Relaxed crystal structures

Zn5SeS4 (I-4m2), relaxed in r2SCAN:
{"group": "I-4m2", "cell": {"a": 3.851, "c": 27.201}, "sites": [["Zn", "2a", 0, 0, 0], ["Zn", "4e", 0, 0, 0.1957], ["Zn", "4e", 0, 0, 0.4022], ["Se", "2c", 0, 0.5, 0.25], ["S", "4f", 0, 0.5, 0.0489], ["S", "4f", 0, 0.5, 0.6468]]}

Mg2CdS3 (Fdd2), relaxed in r2SCAN:
{"group": "Fdd2", "cell": {"a": 8.102, "b": 24.308, "c": 11.464}, "sites": [["Mg", "8a", 0, 0, 0], ["Mg", "8a", 0, 0, 0.4994], ["Mg", "16b", 0.0008, 0.166, 0.4989], ["Cd", "16b", 0.0007, 0.3319, 0.4992], ["S", "16b", 0.0003, 0.2464, 0.3703], ["S", "16b", 0.0077, 0.0814, 0.8751], ["S", "16b", 0.0073, 0.4171, 0.8775]]}

MgS (F-43m), relaxed in r2SCAN:
{"group": "F-43m", "cell": {"a": 5.662}, "sites": [["Mg", "4a", 0, 0, 0], ["S", "4c", 0.25, 0.25, 0.25]]}

MgZn3Se4 (I-42m), relaxed in r2SCAN:
{"group": "I-42m", "cell": {"a": 5.739, "c": 11.464}, "sites": [["Mg", "2a", 0, 0, 0], ["Zn", "2b", 0, 0, 0.5], ["Zn", "4d", 0, 0.5, 0.25], ["Se", "8i", 0.2422, 0.2422, 0.3718]]}

Mg2ZnS3 (Cc), relaxed in r2SCAN:
{"group": "Cc", "cell": {"a": 6.821, "b": 11.833, "c": 6.811, "beta": 109.32}, "sites": [["Mg", "4a", 0, 0.0836, 0], ["Mg", "4a", 0.001, 0.2529, 0.5003], ["Zn", "4a", 0.0017, 0.4187, 0.0016], ["S", "4a", 0.3662, 0.4156, 0.1202], ["S", "4a", 0.3795, 0.2439, 0.6211], ["S", "4a", 0.3816, 0.0777, 0.1346]]}

Mg2CdS3 (Cmc21), relaxed in r2SCAN:
{"group": "Cmc2_1", "cell": {"a": 12.201, "b": 7.044, "c": 6.571}, "sites": [["Mg", "8b", 0.168, 0.3342, 0], ["Cd", "4a", 0, 0.1703, 0.4993], ["S", "8b", 0.172, 0.339, 0.3734], ["S", "4a", 0, 0.1761, 0.8886]]}
